Relaxed structures: P63/mmc WS2(0001) on R-3m B6As(0001)

4 cells of WS2(0001) on 1 of B6As(0001), with [1-210] along [11-20]; the film is strained by −3.2% and −3.2% in the plane and +2.2% along its normal. The learned potential PET-MAD placed the film on the substrate, for up to three pairs of terminations. DFT then relaxed up to 6 Å on each side of the interface, with the rest of the substrate held and the rest of the film rigid, and the same atoms of each slab alone.

The interface (10 As, 60 B, 32 S and 16 W atoms), relaxed in r2SCAN+rVV10:
118
Lattice="6.13 0 0 -3.065 5.3088 0 0 0 56" pbc="T T F"
B 0 0.933 6.905
As 3.064 1.768 6.938
B -2.26 4.849 6.9
B 2.264 4.848 6.905
B 1.479 0.855 7.796
B 4.652 0.855 7.797
B 3.068 3.601 7.791
B -1.648 4.491 8.446
B 1.65 4.491 8.449
B -0.001 1.635 8.453
As 0.001 3.541 8.938
B 0.955 0.548 9.509
B 5.174 0.55 9.51
B 3.067 4.204 9.506
B 2.111 1.218 10.662
B 4.018 1.218 10.661
B 3.065 2.868 10.66
As 0 3.538 11.324
B 3.065 0.173 11.734
B 1.682 2.568 11.734
B 4.448 2.568 11.734
B 1.682 0.971 12.398
B 4.448 0.971 12.398
B 3.065 3.366 12.398
As 0 0 12.852
B 3.065 0.673 13.475
B 2.116 2.318 13.475
B 4.015 2.318 13.475
B -0.949 2.991 14.617
B 0.949 2.991 14.617
B 0 4.636 14.617
As 0 0 15.24
B 0 1.942 15.694
B -1.383 4.338 15.694
B 1.383 4.338 15.694
B -1.383 2.741 16.358
B 1.383 2.741 16.358
B 0 5.136 16.358
As 3.065 1.77 16.811
B 0 2.443 17.434
B -0.949 4.087 17.434
B 0.95 4.087 17.434
B 0 1.096 18.577
B -2.115 4.761 18.577
B 2.115 4.761 18.577
As 3.065 1.77 19.2
B 1.383 0.798 19.653
B 4.747 0.798 19.653
B 3.065 3.712 19.653
B 0 1.597 20.317
B -1.682 4.51 20.317
B 1.682 4.51 20.317
As 0 3.539 20.755
B 0.95 0.546 21.397
B 5.179 0.546 21.396
B 3.065 4.208 21.394
B 2.122 1.221 22.536
B 4.006 1.22 22.535
B 3.063 2.851 22.531
As -0.001 3.536 23.145
B 3.064 0.15 23.624
B 1.666 2.573 23.616
B 4.463 2.572 23.611
B 3.064 3.404 24.244
B 1.647 0.949 24.258
B 4.484 0.948 24.255
As 3.066 5.302 24.676
B 3.066 0.786 25.294
B 2.212 2.265 25.286
B 3.924 2.269 25.277
S -1.546 2.698 27.103
S 1.537 2.698 27.116
S 3.066 0.04 27.154
S -0.014 0.048 27.367
W 1.55 0.957 28.817
W 4.574 0.999 28.831
W 3.087 3.538 28.821
W -0.036 3.545 28.862
S -0.007 0.046 30.44
S 3.063 0.036 30.422
S 1.526 2.706 30.439
S -1.538 2.711 30.495
S -0.004 1.809 33.716
S 3.061 1.809 33.716
S -1.537 4.463 33.716
S 1.528 4.463 33.716
W 1.528 0.924 35.313
W 4.593 0.924 35.313
W -0.004 3.578 35.313
W 3.061 3.578 35.313
S -0.004 1.809 36.909
S 3.061 1.809 36.909
S -1.537 4.463 36.909
S 1.528 4.463 36.909
S 1.528 0.924 40.063
S 4.593 0.924 40.063
S -0.004 3.578 40.063
S 3.061 3.578 40.063
W -0.004 1.809 41.66
W 3.061 1.809 41.66
W -1.537 4.463 41.66
W 1.528 4.463 41.66
S 1.528 0.924 43.256
S 4.593 0.924 43.256
S -0.004 3.578 43.256
S 3.061 3.578 43.256
S -0.003 1.798 46.32
S 3.062 1.798 46.32
S -1.535 4.453 46.32
S 1.53 4.453 46.32
W 1.53 0.912 47.918
W 4.595 0.912 47.918
W -0.003 3.567 47.918
W 3.062 3.567 47.918
S -0.002 1.8 49.515
S 3.063 1.8 49.515
S -1.534 4.454 49.515
S 1.531 4.454 49.515

The strained slab of P63/mmc WS2(0001) alone (32 S and 16 W atoms), relaxed in r2SCAN+rVV10:
48
Lattice="6.13 0 0 -3.065 5.3088 0 0 0 35.84" pbc="T T F"
S 0.005 0.014 6.774
S 3.071 0.015 6.773
S -1.527 2.668 6.773
S 1.539 2.669 6.773
W 1.538 0.899 8.373
W 4.603 0.899 8.373
W 0.006 3.554 8.373
W 3.07 3.554 8.373
S 0.006 0.015 9.972
S 3.07 0.014 9.972
S -1.527 2.669 9.972
S 1.538 2.669 9.972
S 0.01 1.785 13.125
S 3.075 1.785 13.125
S -1.523 4.439 13.125
S 1.542 4.439 13.125
W 1.542 0.9 14.721
W 4.607 0.9 14.721
W 0.01 3.555 14.721
W 3.075 3.555 14.721
S 0.01 1.785 16.317
S 3.075 1.785 16.317
S -1.523 4.439 16.317
S 1.542 4.439 16.317
S 1.542 0.9 19.472
S 4.607 0.9 19.472
S 0.01 3.555 19.472
S 3.075 3.555 19.472
W 0.01 1.785 21.068
W 3.075 1.785 21.068
W -1.523 4.439 21.068
W 1.542 4.439 21.068
S 1.542 0.9 22.664
S 4.607 0.9 22.664
S 0.01 3.555 22.664
S 3.075 3.555 22.664
S 0.012 1.774 25.728
S 3.077 1.774 25.728
S -1.521 4.429 25.728
S 1.544 4.429 25.728
W 1.544 0.889 27.326
W 4.609 0.889 27.326
W 0.012 3.543 27.326
W 3.077 3.543 27.326
S 0.012 1.776 28.923
S 3.078 1.776 28.923
S -1.52 4.43 28.923
S 1.545 4.43 28.923
